Relaxed surfaces of SrNdAlGeO6 (R3)

Miller indices refer to the conventional cell with roughly a = 5.4 Å, c = 13.1 Å. A slab's termination, or an adsorbate's site, needn't be the most stable one. Unless it was free, the lattice is the bulk crystal's, which may come from another functional.

A (02-21) slab (5 Al, 5 Ge, 5 Nd, 30 O and 5 Sr atoms), relaxed in r2SCAN with the first 18 atoms held:
50
Lattice="5.3586 0 0 -2.6793 8.8343 0 0 0 26.8143" pbc="T T F"
O 1.224 5.187 11.243
Al 2.679 4.009 11.629
O 4.098 2.823 12.077
O -0.148 7.219 12.194
Sr 2.679 7.223 12.201
O 1.409 2.778 12.329
Ge 0 1.602 12.772
O 3.915 0.43 13.153
Nd 0 4.813 13.343
O 2.899 4.812 13.35
O 1.224 0.363 13.527
Al 0 8.02 13.914
O 1.419 6.834 14.361
O -0.148 2.396 14.479
Sr 2.679 2.399 14.485
O -1.271 6.789 14.614
Ge 2.679 5.613 15.057
O 1.236 4.441 15.437
O 2.874 3.587 7.401
Ge 2.623 2.216 8.388
O 1.16 1.275 8.557
O 0.263 5.484 8.823
Nd 2.596 5.503 8.864
O 3.945 1.197 8.976
Al 0.027 0.077 9.453
O -1.369 7.595 9.659
Sr -0.045 3.248 9.91
O 2.495 3.208 9.938
O 1.418 7.637 9.974
Ge -0.014 6.436 10.363
O -1.466 5.24 10.848
O 0.236 0.801 11.086
Nd 2.685 0.729 11.153
Nd -0.003 0.05 15.658
O 0.211 8.766 15.693
O 3.89 4.396 15.824
Al 0.012 3.205 16.249
O 1.388 1.911 16.594
O 2.495 6.501 16.69
O 4.137 1.903 16.841
Sr -0.05 6.384 16.858
Ge 2.707 0.813 17.463
O 0.227 3.964 17.924
Nd 2.626 4.036 17.947
O -1.42 8.456 17.879
O 1.293 8.416 18.193
Al 2.65 7.293 18.3
Sr 0.026 1.707 18.995
O 2.598 1.894 18.968
O 2.893 5.882 19.215

A (01-18) slab (7 Al, 7 Ge, 7 Nd, 42 O and 7 Sr atoms), relaxed in r2SCAN with the first 26 atoms held:
70
Lattice="5.3586 0 0 0 13.1172 0 0 0 26.2052" pbc="T T F"
Ge 0 2.164 11.569
Sr 0 5.442 11.567
O 2.531 5.446 11.561
Al 0 8.721 11.565
Nd 0 12.002 11.569
O 2.899 11.995 11.571
O 4.098 3.37 12.291
O 1.236 9.995 12.274
O 1.409 3.128 12.376
O 3.903 9.636 12.4
Sr 2.679 1.064 13.106
O 5.211 1.068 13.1
Al 2.679 4.342 13.103
O 0.22 7.617 13.11
Nd 2.679 7.623 13.108
Ge 2.679 10.903 13.108
O 3.915 5.617 13.813
O 1.419 12.109 13.829
O 1.224 5.258 13.939
O 4.088 11.867 13.914
Nd 0 3.245 14.646
O 2.899 3.239 14.649
Ge 0 6.524 14.646
Sr 0 9.803 14.644
O 2.531 9.807 14.638
Al 0 13.081 14.642
O 5.249 3.447 7.331
O 0.112 9.825 7.422
Sr 0.018 1.328 8.134
O 2.527 1.374 8.628
O 2.934 7.731 8.562
Nd 5.239 7.755 8.589
Ge 0.014 11.003 8.645
Al 5.318 4.439 8.66
O 1.143 5.697 9.099
O 4.103 12.121 9.081
O 3.849 5.232 9.281
O 1.412 11.869 9.258
Al 2.662 0.081 9.878
Ge 2.651 6.533 9.931
O 0.221 3.243 10.022
O 5.194 9.817 10.036
Nd 2.688 3.142 10.059
Sr 2.665 9.814 10.057
O 1.385 7.763 10.719
O 3.962 1.208 10.766
O 4.101 7.508 10.84
O 1.23 0.876 10.9
O 1.258 1.22 15.331
O 4.109 7.749 15.337
O 3.971 0.913 15.451
O 1.395 7.47 15.48
Nd 2.677 12.106 16.051
Sr 2.654 5.424 16.213
O 5.188 5.408 16.158
O 0.237 11.994 16.21
Ge 2.683 2.103 16.292
Al 2.668 8.654 16.32
O 1.39 3.316 16.929
O 3.787 10.114 16.942
O 4.108 3.093 17.068
O 1.099 9.527 17.176
Al 0.012 4.226 17.535
O 2.558 0.805 17.579
Ge 5.301 10.795 17.58
O 2.991 7.483 17.666
Nd 5.229 7.354 17.757
Sr 0.018 0.912 17.9
O 0.129 5.392 18.751
O 5.277 11.805 18.919
